Relaxed point defects in Mg3Ge3Ga10P16 (P-43n)

Each is one defect in a periodic cell, named by the atoms that it adds and removes. Nearby atoms may have rearranged, and its site needn't be the most stable one. Unless it was free, the lattice is the bulk crystal's, which may come from another functional.

Mg in place of one P atom (Ga20Ge6Mg7P31, charge +3), loosely relaxed in r2SCAN:
64
Lattice="11.0203 0 0 0 11.0203 0 0 0 11.0203" pbc="T T T"
Mg 5.407 2.83 0.048
P 1.486 6.894 1.23
P 1.345 1.323 1.336
P 9.57 4.057 1.272
P 9.62 9.656 1.346
P 6.894 1.329 1.425
P 7.001 6.849 1.38
P 4.1 9.725 1.406
Mg 3.045 5.199 2.506
Ga 8.281 2.725 2.72
Mg 10.946 5.518 2.71
Ga 2.753 8.311 2.693
Ge 5.53 10.988 2.722
Ga 10.986 10.977 2.725
Ga 8.299 8.3 2.764
Ga 2.564 2.379 2.971
Ga 5.877 5.701 2.993
P 1.299 9.557 4.047
P 4.287 1.398 4.084
P 9.723 1.429 4.058
P 4.152 6.879 4.115
P 6.817 9.59 4.055
P 1.436 4.059 4.207
P 6.959 4.078 4.174
P 9.601 6.958 4.206
Ge 10.948 2.715 5.541
Ga 8.283 5.54 5.541
Ge 11.018 8.275 5.493
Mg 2.741 10.979 5.496
Mg 8.276 11.012 5.511
Ga 5.525 2.791 5.556
Ga 2.812 5.492 5.587
Ga 5.575 8.3 5.566
P 9.581 4.069 6.843
P 1.443 6.971 6.771
P 1.289 1.418 6.903
P 4.152 4.115 6.904
P 6.904 6.884 6.883
P 9.731 9.568 6.926
P 6.821 1.428 6.953
P 4.227 9.625 6.972
Ga 2.734 2.728 8.227
Mg 0.026 5.542 8.239
Ga 5.528 5.523 8.22
Ga 2.733 8.293 8.234
Ge 5.53 0.04 8.293
Ga 8.233 2.746 8.303
Ga 8.272 8.278 8.257
Ga 11.002 11.013 8.282
P 4.078 6.827 9.526
P 4.05 1.327 9.584
P 9.648 1.379 9.632
P 6.905 4.227 9.623
P 1.371 9.636 9.629
P 6.946 9.732 9.565
P 1.433 4.05 9.682
P 9.574 6.921 9.703
Ge 2.81 5.467 10.877
Ga 8.271 0.032 10.989
Ga 11.005 2.729 10.995
Ge 8.281 5.49 10.998
Mg 5.508 8.268 10.97
Ga 10.978 8.308 10.981
Ga 2.734 10.996 10.985

Mg in place of one P atom (Ga20Ge6Mg7P31, charge +5), relaxed in r2SCAN:
64
Lattice="11.0203 0 0 0 11.0203 0 0 0 11.0203" pbc="T T T"
Ge 2.761 5.536 0.04
Mg 5.462 8.276 0.025
P 9.493 4.133 1.309
P 1.448 6.944 1.289
P 9.615 9.573 1.294
P 6.928 1.269 1.422
P 4.181 4.253 1.387
P 6.968 6.835 1.422
P 3.993 9.792 1.493
Mg 0.265 2.758 2.422
Ge 5.52 0.013 2.742
Ga 8.125 2.753 2.741
Ga 2.752 8.218 2.749
Ga 5.595 5.543 2.801
Mg 10.957 5.709 2.771
Ga 8.241 8.257 2.772
Ga 10.739 10.554 3.001
Ga 3.23 3.11 3.105
P 9.825 1.469 3.971
P 6.794 9.602 4.036
P 4.252 1.387 4.14
P 4.172 6.897 4.098
P 1.402 4.108 4.211
P 6.889 4.133 4.176
P 1.328 9.464 4.171
P 9.534 6.986 4.281
Ga 2.875 5.608 5.546
Ga 5.537 8.233 5.496
Mg 2.76 10.98 5.543
Mg 8.268 10.98 5.472
Ge 0.022 2.744 5.601
Ga 5.53 2.797 5.574
Ga 8.222 5.514 5.552
Ge 10.99 8.206 5.605
P 9.59 4.058 6.813
P 1.43 6.898 6.844
P 1.311 1.41 6.944
P 6.836 1.401 6.91
P 4.127 4.139 6.897
P 6.878 6.89 6.889
P 4.24 9.559 6.932
P 9.71 9.585 6.941
Ga 2.783 2.705 8.214
Ga 8.209 2.763 8.217
Ga 5.499 5.544 8.238
Ga 2.791 8.232 8.231
Ge 5.574 10.959 8.211
Mg 0.07 5.403 8.297
Ga 8.263 8.251 8.251
Ga 11.016 11.01 8.261
P 4.164 1.285 9.497
P 9.562 1.319 9.567
P 6.944 4.225 9.568
P 4.048 6.795 9.606
P 1.349 9.604 9.581
P 6.934 9.678 9.583
P 9.631 6.921 9.666
P 1.541 3.932 9.846
Ga 10.647 2.999 10.613
Ga 3.007 10.725 10.685
Ge 8.208 5.618 10.922
Mg 5.554 2.721 10.977
Ga 0.031 8.25 10.984
Ga 8.244 10.997 11.004

Mg in place of one P atom (Ga20Ge6Mg7P31, charge -1), loosely relaxed in r2SCAN:
64
Lattice="11.0203 0 0 0 11.0203 0 0 0 11.0203" pbc="T T T"
Ga 8.235 0.054 0.038
Ga 11.017 8.298 0.01
Mg 5.139 3.263 0.492
P 1.53 6.849 1.199
P 9.571 4.065 1.274
P 1.358 1.334 1.372
P 6.838 1.392 1.439
P 7.041 6.853 1.434
P 4.098 9.725 1.411
P 9.628 9.668 1.377
Mg 3.225 5.135 2.304
Ga 5.812 5.178 2.524
Ga 2.8 2.662 2.713
Mg 0.022 5.462 2.72
Ga 2.79 8.239 2.713
Ga 0.007 11.001 2.722
Ga 8.293 2.714 2.777
Ga 8.317 8.27 2.771
Ge 5.516 11.014 2.758
P 4.216 6.772 4.029
P 1.314 9.537 4.04
P 4.23 1.377 4.098
P 9.75 1.418 4.101
P 6.832 9.588 4.06
P 1.439 3.96 4.195
P 7.001 4.096 4.213
P 9.63 6.919 4.209
Mg 8.261 0.013 5.529
Ga 5.527 2.768 5.509
Ga 2.797 5.462 5.474
Ga 5.529 8.236 5.486
Ge 0.004 8.263 5.488
Mg 2.726 11.011 5.482
Ge 10.952 2.791 5.602
Ga 8.284 5.503 5.557
P 1.458 6.961 6.743
P 1.262 1.399 6.933
P 4.14 4.104 6.879
P 9.52 4.064 6.938
P 6.903 6.893 6.869
P 9.723 9.566 6.932
P 4.223 9.654 6.937
P 6.795 1.431 7
Ga 2.722 2.717 8.249
Mg 0.017 5.549 8.213
Ga 5.513 5.526 8.208
Ga 2.743 8.321 8.184
Ga 10.981 0.004 8.316
Ge 5.478 0.062 8.339
Ga 8.247 8.287 8.274
Ga 8.151 2.789 8.383
P 4.053 6.88 9.446
P 1.38 4.069 9.623
P 1.372 9.643 9.63
P 6.92 9.74 9.603
P 4.096 1.431 9.691
P 9.606 1.385 9.667
P 6.806 4.229 9.723
P 9.592 6.944 9.699
Ge 2.93 5.368 10.785
Ga 2.724 0.018 10.997
Ga 0.015 2.721 11.009
Ge 8.27 5.532 11.004
Mg 5.505 8.205 11.002

Mg in place of one P atom (Ga20Ge6Mg7P31, charge -3), loosely relaxed in r2SCAN:
64
Lattice="11.0203 0 0 0 11.0203 0 0 0 11.0203" pbc="T T T"
Ge 8.184 5.539 0.065
Ga 2.069 0.669 0.74
P 9.685 3.974 1.126
P 1.484 6.93 1.257
P 9.614 9.55 1.336
P 6.957 1.256 1.416
P 4.166 4.238 1.386
P 6.824 6.944 1.378
P 3.94 9.902 1.471
Mg 0.412 2.371 2.416
Ga 2.974 2.516 2.515
Ga 0.253 10.774 2.481
Ga 8.322 2.738 2.674
Mg 0.047 5.469 2.675
Ga 8.246 8.235 2.731
Ga 2.831 8.254 2.739
Ga 5.54 5.549 2.75
Ge 5.546 10.957 2.769
P 9.787 1.381 4.045
P 4.339 1.418 4.092
P 6.954 4.148 4.055
P 4.144 6.842 4.143
P 1.315 9.464 4.11
P 6.851 9.556 4.099
P 1.526 3.993 4.16
P 9.615 6.889 4.157
Mg 2.784 11.004 5.448
Ge 0.042 2.742 5.521
Ga 5.614 2.798 5.471
Ga 2.783 5.48 5.536
Ga 8.259 5.5 5.481
Ge 0.021 8.169 5.506
Ga 5.49 8.227 5.52
Mg 8.335 10.984 5.494
P 9.621 4.074 6.783
P 1.449 6.908 6.839
P 1.335 1.415 6.929
P 6.895 1.433 6.886
P 4.197 4.107 6.853
P 6.901 6.872 6.861
P 9.75 9.511 6.908
P 4.22 9.599 6.954
Ga 8.29 2.754 8.239
Ga 5.52 5.511 8.231
Ge 5.477 0.112 8.258
Ga 2.866 2.7 8.274
Mg 0.003 5.489 8.288
Ga 2.687 8.338 8.307
Ga 8.251 8.26 8.265
Ga 0.048 10.931 8.282
P 6.913 9.748 9.53
P 9.656 1.33 9.553
P 6.947 4.201 9.576
P 4.067 6.824 9.561
P 3.934 1.153 9.656
P 1.502 4.069 9.65
P 9.523 6.895 9.709
P 1.423 9.728 9.75
Ga 0.236 2.465 10.88
Mg 5.469 2.654 10.921
Ga 0.01 8.269 10.924
Ge 2.789 5.483 10.988
Mg 5.341 8.449 11.003
Ga 8.32 10.993 10.976

Mg in place of one P atom (Ga20Ge6Mg7P31, charge +2, atomic moments summing to 0.5 μB), loosely relaxed in r2SCAN:
64
Lattice="11.0203 0 0 0 11.0203 0 0 0 11.0203" pbc="T T T"
Mg 5.259 2.949 0.156
P 1.538 6.848 1.194
P 1.39 1.337 1.346
P 9.586 4.045 1.259
P 9.632 9.645 1.347
P 6.869 1.346 1.4
P 6.987 6.812 1.373
P 4.116 9.72 1.393
Mg 3.095 5.163 2.429
Ga 8.295 2.701 2.703
Mg 10.994 5.49 2.696
Ga 2.774 8.284 2.667
Ga 8.302 8.268 2.749
Ga 0.007 10.983 2.707
Ge 5.546 10.985 2.726
Ga 2.744 2.5 2.863
Ga 5.87 5.639 2.988
P 9.737 1.41 4.048
P 1.311 9.53 4.023
P 6.838 9.572 4.043
P 4.288 1.339 4.11
P 4.159 6.854 4.107
P 1.449 4.015 4.194
P 6.976 4.045 4.175
P 9.615 6.925 4.181
Ga 5.531 2.749 5.544
Ge 10.965 2.718 5.529
Ga 8.294 5.515 5.527
Ge 0 8.258 5.469
Ga 5.567 8.29 5.547
Mg 2.729 10.965 5.477
Mg 8.285 11.004 5.504
Ga 2.799 5.461 5.555
P 1.445 6.962 6.747
P 9.578 4.053 6.844
P 1.285 1.395 6.894
P 4.159 4.095 6.882
P 6.917 6.875 6.857
P 9.735 9.549 6.915
P 6.836 1.412 6.966
P 4.228 9.634 6.955
Ga 2.734 2.708 8.212
Mg 0.027 5.535 8.219
Ga 5.541 5.51 8.193
Ga 2.739 8.293 8.198
Ga 8.27 8.267 8.25
Ge 5.526 0.036 8.298
Ga 8.227 2.745 8.319
Ga 10.999 11.002 8.28
P 4.089 6.846 9.454
P 4.064 1.339 9.596
P 9.655 1.373 9.638
P 1.437 4.053 9.64
P 6.873 4.204 9.645
P 1.376 9.623 9.616
P 6.951 9.726 9.566
P 9.576 6.912 9.696
Ge 2.92 5.411 10.813
Ga 8.269 0.031 10.995
Ga 0.029 2.72 10.986
Ge 8.282 5.471 10.986
Mg 5.504 8.244 10.953
Ga 10.998 8.283 10.983
Ga 2.734 10.995 10.976

Mg in place of one P atom (Ga20Ge6Mg7P31, charge +4, atomic moments summing to 0.4 μB), relaxed in r2SCAN:
64
Lattice="11.0203 0 0 0 11.0203 0 0 0 11.0203" pbc="T T T"
Ge 2.754 5.526 0.015
Mg 5.482 8.266 0.021
P 9.538 4.102 1.295
P 1.446 6.936 1.288
P 9.616 9.589 1.309
P 6.94 1.276 1.427
P 4.145 4.241 1.389
P 6.964 6.823 1.431
P 4.021 9.773 1.488
Mg 0.34 2.578 2.41
Ge 5.527 0.013 2.747
Ga 8.158 2.768 2.739
Ga 2.74 8.229 2.749
Ga 5.558 5.54 2.799
Mg 10.975 5.644 2.764
Ga 8.249 8.257 2.774
Ga 10.784 10.687 2.935
Ga 3.126 3.016 3.025
P 9.752 1.473 4.049
P 6.79 9.591 4.044
P 4.258 1.39 4.135
P 4.15 6.898 4.108
P 1.318 9.515 4.132
P 1.401 4.095 4.23
P 6.89 4.148 4.157
P 9.556 6.975 4.259
Ga 8.225 5.522 5.54
Ga 2.854 5.583 5.545
Ga 5.523 8.231 5.503
Mg 2.762 10.988 5.536
Mg 8.251 10.973 5.497
Ge 0.009 2.752 5.603
Ga 5.542 2.803 5.553
Ge 10.995 8.238 5.569
P 9.578 4.068 6.815
P 1.429 6.93 6.819
P 1.308 1.416 6.947
P 6.829 1.413 6.93
P 4.14 4.136 6.89
P 6.878 6.89 6.888
P 4.232 9.567 6.944
P 9.712 9.578 6.946
Ga 2.78 2.724 8.219
Ga 8.228 2.765 8.239
Ga 5.508 5.535 8.24
Ga 2.786 8.232 8.238
Ge 5.56 10.975 8.225
Mg 0.025 5.468 8.266
Ga 8.255 8.253 8.259
Ga 11.015 11.008 8.265
P 4.143 1.296 9.512
P 9.592 1.328 9.586
P 6.949 4.219 9.58
P 4.059 6.797 9.604
P 1.349 9.605 9.594
P 6.932 9.691 9.584
P 1.509 4.028 9.738
P 9.603 6.93 9.692
Ga 10.784 2.915 10.693
Ga 2.993 10.738 10.717
Mg 5.547 2.725 10.991
Ge 8.222 5.582 10.96
Ga 0.021 8.254 10.997
Ga 8.259 11.004 11.002

Mg in place of one P atom (Ga20Ge6Mg7P31, charge -2, atomic moments summing to 0.5 μB), loosely relaxed in r2SCAN:
64
Lattice="11.0203 0 0 0 11.0203 0 0 0 11.0203" pbc="T T T"
Ge 8.226 5.534 0.003
Mg 5.363 8.417 0.02
Ga 2.015 0.606 0.864
P 9.669 3.987 1.139
P 1.477 6.928 1.262
P 9.604 9.54 1.336
P 6.949 1.259 1.412
P 4.166 4.228 1.382
P 6.882 6.884 1.379
P 3.91 9.927 1.459
Mg 0.44 2.383 2.369
Ga 3.011 2.519 2.543
Ga 0.212 10.732 2.525
Ga 8.306 2.736 2.671
Mg 0.034 5.488 2.69
Ga 5.55 5.526 2.749
Ga 8.253 8.223 2.738
Ga 2.816 8.26 2.735
Ge 5.534 10.97 2.766
P 9.825 1.372 3.99
P 4.343 1.412 4.113
P 1.52 3.984 4.145
P 6.956 4.138 4.068
P 4.159 6.859 4.117
P 1.317 9.457 4.129
P 6.84 9.556 4.078
P 9.613 6.897 4.177
Ge 0.05 2.73 5.508
Ga 5.608 2.803 5.485
Ga 2.796 5.504 5.504
Ga 8.256 5.499 5.487
Ge 0.01 8.179 5.527
Ga 5.495 8.233 5.519
Mg 2.783 11.001 5.464
Mg 8.325 10.999 5.467
P 9.614 4.05 6.769
P 4.195 4.131 6.841
P 1.457 6.925 6.84
P 1.334 1.416 6.93
P 6.864 1.419 6.905
P 6.901 6.878 6.86
P 9.741 9.537 6.909
P 4.215 9.594 6.964
Ga 2.869 2.72 8.247
Ga 8.283 2.741 8.231
Ga 5.517 5.528 8.23
Ge 5.474 0.078 8.273
Mg 0.012 5.474 8.253
Ga 2.7 8.347 8.338
Ga 8.247 8.273 8.256
Ga 0.04 10.942 8.288
P 3.958 1.191 9.623
P 9.637 1.328 9.55
P 1.505 4.074 9.639
P 6.959 4.202 9.56
P 4.07 6.824 9.583
P 6.907 9.733 9.553
P 9.557 6.908 9.678
P 1.412 9.759 9.782
Ga 0.216 2.48 10.833
Mg 5.487 2.67 10.91
Ga 0.014 8.273 10.934
Ge 2.782 5.481 10.995
Ga 8.313 10.991 10.983

Ga in place of one P atom (Ga21Ge6Mg6P31, charge -2), relaxed in r2SCAN:
64
Lattice="11.0203 0 0 0 11.0203 0 0 0 11.0203" pbc="T T T"
Ga 2.704 0.027 0.02
Ga 0.009 2.703 0.014
Mg 5.481 2.742 0.006
Ge 8.22 5.528 0.014
Ga 11.011 8.311 0.007
P 9.554 4.095 1.242
P 1.445 6.945 1.296
P 6.941 1.293 1.447
Ga 1.371 1.383 1.416
P 4.09 4.255 1.445
P 6.917 6.841 1.423
P 9.603 9.626 1.386
P 4.105 9.704 1.451
Ga 2.759 2.746 2.747
Ga 8.284 2.771 2.742
Mg 0.026 5.449 2.725
Ga 8.255 8.253 2.745
Ga 11.019 11.005 2.72
Ga 5.502 5.547 2.781
Ga 2.749 8.283 2.771
Ge 5.51 11.016 2.772
P 4.255 1.454 4.086
P 9.699 1.454 4.102
P 6.891 4.155 4.112
P 1.252 9.547 4.107
P 6.818 9.581 4.081
P 1.463 4.084 4.248
P 4.116 6.884 4.153
P 9.604 6.92 4.192
Mg 2.75 0.008 5.464
Ge 0 2.768 5.505
Ga 5.551 2.783 5.498
Ga 2.783 5.498 5.548
Ga 8.242 5.507 5.5
Ge 0.013 8.216 5.521
Ga 5.495 8.239 5.511
Mg 8.299 11.003 5.503
P 9.592 4.078 6.813
P 1.44 6.931 6.834
P 1.298 1.444 6.933
P 6.84 1.424 6.919
P 4.163 4.117 6.887
P 6.893 6.891 6.876
P 9.736 9.548 6.934
P 4.207 9.601 6.942
Ge 5.514 0.034 8.235
Ga 5.511 5.514 8.231
Ga 8.26 2.749 8.252
Ga 2.767 2.754 8.278
Mg 11.018 5.509 8.282
Ga 2.737 8.275 8.265
Ga 8.262 8.27 8.269
Ga 0.003 11.012 8.298
P 4.092 1.27 9.558
P 9.633 1.392 9.607
P 6.933 4.211 9.586
P 4.07 6.816 9.58
P 1.387 9.628 9.635
P 6.933 9.744 9.556
P 1.45 4.102 9.704
P 9.559 6.939 9.734
Ga 8.304 0.014 11.007
Ge 2.76 5.512 11.018
Mg 5.504 8.289 10.998

Ge in place of one Ga atom (Ga19Ge7Mg6P32, charge -1), relaxed in r2SCAN:
64
Lattice="11.0203 0 0 0 11.0203 0 0 0 11.0203" pbc="T T T"
Ga 8.257 0.037 0.009
Ga 11.003 2.747 0.009
Mg 5.47 2.797 0.03
Mg 5.473 8.29 0.001
P 1.263 1.33 1.342
P 9.555 4.096 1.301
P 1.427 6.987 1.283
P 9.601 9.637 1.345
P 4.023 4.319 1.405
P 6.936 6.812 1.403
P 6.899 1.319 1.476
P 4.07 9.771 1.474
Ge 2.984 2.507 2.693
Mg 0.102 5.436 2.725
Ga 8.298 8.204 2.715
Ga 10.939 11.008 2.697
Ga 8.24 2.778 2.768
Ga 5.492 5.543 2.754
Ga 2.737 8.296 2.758
Ge 5.538 10.997 2.84
P 9.7 1.451 4.08
P 1.545 3.939 4.135
P 6.851 4.154 4.134
P 4.129 6.908 4.125
P 6.868 9.529 4.056
P 1.244 9.593 4.069
P 9.629 6.89 4.177
P 4.328 1.247 4.359
Ge 0.027 2.753 5.48
Ga 2.806 5.467 5.466
Ga 8.239 5.508 5.497
Ga 5.519 8.244 5.504
Ge 10.994 8.247 5.491
Mg 8.259 11.009 5.509
Ga 5.546 2.786 5.575
Mg 2.674 10.96 5.584
P 9.612 4.075 6.782
P 1.436 6.939 6.751
P 4.142 4.137 6.907
P 6.897 6.892 6.874
P 4.238 9.615 6.935
P 9.714 9.566 6.936
P 6.849 1.441 6.981
P 1.27 1.458 6.969
Mg 0.019 5.519 8.246
Ga 5.513 5.539 8.236
Ga 2.768 8.28 8.19
Ge 5.499 0.038 8.265
Ga 10.989 0.006 8.308
Ga 2.735 2.786 8.286
Ga 8.298 2.757 8.266
Ga 8.245 8.278 8.273
P 4.057 6.879 9.524
P 4.06 1.318 9.588
P 6.947 4.213 9.582
P 1.376 9.637 9.605
P 6.916 9.747 9.582
P 9.632 1.399 9.658
P 9.571 6.941 9.71
P 1.444 4.124 9.754
Ga 2.686 0.004 11.015
Ge 8.248 5.517 11.007
Ge 2.783 5.614 10.995
Ga 11.007 8.317 10.999

Ga in place of one Mg atom (Ga41Ge12Mg11P64, charge +1), relaxed in r2SCAN:
128
Lattice="11.0203 11.0203 0 11.0203 0 -11.0203 0 11.0203 -11.0203" pbc="T T T"
P 12.399 12.399 -20.679
P 20.68 20.666 -20.651
P 15.091 15.221 -20.602
P 17.979 17.826 -20.605
Ga 11.032 11.05 -19.316
Ga 13.744 13.773 -19.287
Ga 16.529 16.531 -19.254
Ga 19.29 19.291 -19.283
P 9.716 12.461 -17.969
P 17.825 20.607 -17.976
P 12.378 9.637 -17.912
P 15.172 12.399 -17.916
P 17.888 15.141 -17.906
P 15.155 17.903 -17.908
P 12.449 15.101 -17.833
P 20.636 17.996 -17.825
Ge 11.034 13.761 -16.568
Ge 11.034 8.28 -16.495
Mg 8.251 11.022 -16.535
Ga 13.776 11.02 -16.529
Ga 16.519 13.804 -16.501
Ga 13.805 16.542 -16.527
Ga 19.257 16.532 -16.528
Ga 16.528 19.256 -16.534
P 12.455 6.947 -15.233
P 12.373 12.405 -15.153
P 9.612 15.057 -15.235
P 20.612 15.081 -15.246
P 15.152 15.166 -15.151
P 17.907 17.913 -15.16
P 12.448 17.978 -15.234
P 9.713 9.581 -15.096
P 15.179 9.637 -15.147
P 6.802 12.45 -15.083
P 17.833 12.453 -15.089
P 15.235 20.61 -15.089
Mg 11.013 5.502 -13.781
Ga 8.257 8.258 -13.765
Ga 13.748 8.266 -13.772
Ge 5.506 11.019 -13.775
Ge 16.518 11.053 -13.784
Ga 8.267 13.765 -13.774
Ga 13.802 13.776 -13.777
Ga 19.295 13.781 -13.772
Mg 11.016 16.538 -13.783
Ga 16.538 16.538 -13.803
Ga 13.773 19.291 -13.777
Ga 11.03 10.99 -13.745
P 15.093 6.81 -12.457
P 6.939 9.731 -12.464
P 17.939 9.721 -12.486
P 4.082 12.316 -12.464
P 15.096 12.317 -12.454
P 6.962 15.237 -12.455
P 17.978 15.237 -12.453
P 15.081 17.824 -12.456
P 12.397 9.639 -12.385
P 9.661 12.395 -12.407
P 20.665 12.39 -12.403
P 12.393 20.66 -12.398
P 12.465 4.078 -12.321
P 9.582 6.938 -12.315
P 12.455 15.094 -12.325
P 9.576 17.963 -12.313
Ga 11.014 2.727 -11.029
Ge 8.268 5.511 -11.022
Ge 13.77 5.507 -11.019
Mg 5.514 8.259 -11.036
Ga 11.013 8.292 -11.01
Mg 16.531 8.265 -11.017
Ga 2.723 11.019 -11.035
Ga 8.292 11.018 -11.017
Ga 13.743 11.017 -11.008
Ga 19.314 11.021 -11.025
Ga 11.02 13.743 -11.014
Mg 5.513 13.777 -11.032
Mg 16.538 13.782 -11.02
Ge 8.267 16.531 -11.018
Ge 13.78 16.528 -11.019
Ga 11.021 19.317 -11.02
P 9.574 4.077 -9.73
P 12.471 6.945 -9.724
P 9.567 15.093 -9.725
P 12.461 17.97 -9.715
P 6.953 6.804 -9.594
P 9.641 9.648 -9.64
P 4.078 9.722 -9.59
P 15.102 9.724 -9.574
P 6.913 12.315 -9.552
P 17.955 12.307 -9.578
P 12.396 12.398 -9.645
P 15.083 15.229 -9.589
Ga 8.253 2.76 -8.276
Mg 11.011 5.519 -8.283
Ga 2.788 8.263 -8.264
Ga 8.275 8.252 -8.272
Ga 13.779 8.266 -8.259
Ga 11.023 11.02 -8.296
Ge 16.527 11.018 -8.258
Ga 8.26 13.774 -8.255
Ga 13.773 13.77 -8.263
Mg 11.014 16.525 -8.274
Ga 5.516 5.5 -8.242
Ge 5.498 10.981 -8.25
P 6.817 9.581 -6.951
P 15.235 12.451 -6.951
P 6.886 4.129 -6.884
P 4.131 6.868 -6.89
P 12.313 9.576 -6.943
P 9.728 12.464 -6.944
P 9.594 6.951 -6.799
P 12.445 15.087 -6.809
Ga 5.509 2.782 -5.51
Ga 2.785 5.494 -5.508
Ga 8.237 5.505 -5.511
Ga 5.502 8.231 -5.543
Ge 11.022 8.269 -5.509
Mg 8.276 11.021 -5.515
Mg 13.774 11.018 -5.516
Ge 11.027 13.767 -5.511
P 4.137 4.131 -4.132
P 6.871 6.897 -4.134
P 9.723 9.574 -4.079
P 12.317 12.459 -4.08
Ga 2.756 2.751 -2.76
Ga 5.51 5.504 -2.786
Ga 8.264 8.263 -2.76
Ga 11.023 11.017 -2.728

Ge in place of one Ga atom (Ga39Ge13Mg12P64, charge +1), relaxed in r2SCAN:
128
Lattice="11.0203 11.0203 0 11.0203 0 -11.0203 0 11.0203 -11.0203" pbc="T T T"
P 12.392 12.393 -20.664
P 20.647 20.659 -20.664
P 15.091 15.245 -20.615
P 17.971 17.832 -20.616
Ga 11.007 10.983 -19.308
Ga 13.804 13.792 -19.279
Ga 16.536 16.537 -19.251
Ga 19.276 19.28 -19.275
P 12.316 9.572 -17.953
P 9.739 12.463 -17.975
P 15.232 12.453 -17.966
P 17.825 20.616 -17.968
P 17.906 15.153 -17.909
P 15.15 17.907 -17.91
P 12.447 15.089 -17.834
P 20.612 17.967 -17.827
Ge 11.011 8.259 -16.524
Mg 8.259 11.032 -16.528
Mg 13.775 11.017 -16.523
Ge 11.027 13.769 -16.531
Ga 16.536 13.813 -16.523
Ga 13.813 16.53 -16.526
Ga 19.253 16.528 -16.53
Ga 16.536 19.246 -16.538
P 12.455 6.961 -15.235
P 9.587 15.075 -15.244
P 20.608 15.084 -15.237
P 17.908 17.907 -15.155
P 12.449 17.978 -15.227
P 9.722 9.582 -15.1
P 15.238 9.589 -15.085
P 17.821 12.441 -15.089
P 6.784 12.456 -15.058
P 12.315 12.461 -15.101
P 15.151 15.149 -15.148
P 15.234 20.609 -15.092
Mg 11.014 5.519 -13.791
Ga 8.274 8.253 -13.779
Ga 13.773 8.271 -13.77
Ge 5.52 10.983 -13.766
Ge 16.527 11.019 -13.768
Ga 8.273 13.773 -13.766
Ga 13.775 13.769 -13.772
Ga 19.274 13.777 -13.784
Mg 11.015 16.522 -13.786
Ga 16.538 16.524 -13.812
Ga 13.805 19.27 -13.78
Ga 11.024 11.019 -13.742
P 15.084 6.802 -12.454
P 6.952 9.713 -12.453
P 17.961 9.725 -12.463
P 15.098 12.312 -12.46
P 6.96 15.245 -12.457
P 12.396 9.644 -12.396
P 4.071 12.311 -12.449
P 9.648 12.394 -12.397
P 20.652 12.402 -12.398
P 17.974 15.232 -12.448
P 15.09 17.81 -12.447
P 12.394 20.671 -12.398
P 12.454 4.092 -12.312
P 9.587 6.941 -12.309
P 12.458 15.099 -12.319
P 9.586 17.965 -12.319
Ga 11.004 2.735 -11.042
Ge 8.273 5.506 -11.026
Ge 13.774 5.52 -11.017
Mg 5.527 8.239 -11.037
Ga 11.025 8.301 -11.016
Mg 16.523 8.269 -11.027
Ge 2.716 11.019 -11.017
Ga 8.308 11.019 -11.02
Ga 13.742 11.018 -11.021
Ga 19.307 11.021 -11.021
Ga 11.025 13.738 -11.019
Mg 5.526 13.799 -11.013
Mg 16.527 13.772 -11.023
Ge 8.271 16.535 -11.016
Ge 13.775 16.514 -11.02
Ga 11.007 19.307 -10.993
P 9.578 4.075 -9.717
P 12.465 6.944 -9.723
P 9.58 15.097 -9.733
P 12.465 17.953 -9.731
P 6.962 6.795 -9.582
P 9.644 9.644 -9.642
P 4.076 9.727 -9.591
P 15.1 9.728 -9.577
P 6.948 12.323 -9.585
P 17.958 12.313 -9.575
P 12.399 12.394 -9.644
P 15.087 15.232 -9.587
Ga 8.257 2.752 -8.263
Mg 11.016 5.522 -8.27
Ga 2.728 8.247 -8.256
Ga 8.275 8.264 -8.268
Ga 13.778 8.27 -8.266
Ga 11.024 11.02 -8.3
Ge 16.528 11.018 -8.263
Ge 5.517 11.055 -8.266
Ga 8.271 13.785 -8.262
Ga 13.774 13.768 -8.269
Mg 11.015 16.522 -8.271
Ga 5.511 5.501 -8.233
P 6.787 9.584 -6.979
P 15.238 12.451 -6.953
P 6.886 4.13 -6.88
P 4.134 6.885 -6.892
P 12.313 9.576 -6.941
P 9.726 12.458 -6.944
P 9.59 6.957 -6.794
P 12.452 15.085 -6.808
Ga 5.505 2.783 -5.508
Ga 2.779 5.509 -5.507
Ga 8.232 5.51 -5.505
Ga 5.504 8.236 -5.513
Ge 11.025 8.271 -5.506
Mg 8.26 11.013 -5.521
Mg 13.775 11.021 -5.525
Ge 11.014 13.779 -5.518
P 4.133 4.128 -4.126
P 6.884 6.893 -4.138
P 9.735 9.579 -4.066
P 12.317 12.466 -4.091
Ga 2.722 2.772 -2.761
Ga 5.511 5.515 -2.788
Ga 8.26 8.265 -2.753
Ga 11.009 11.057 -2.734
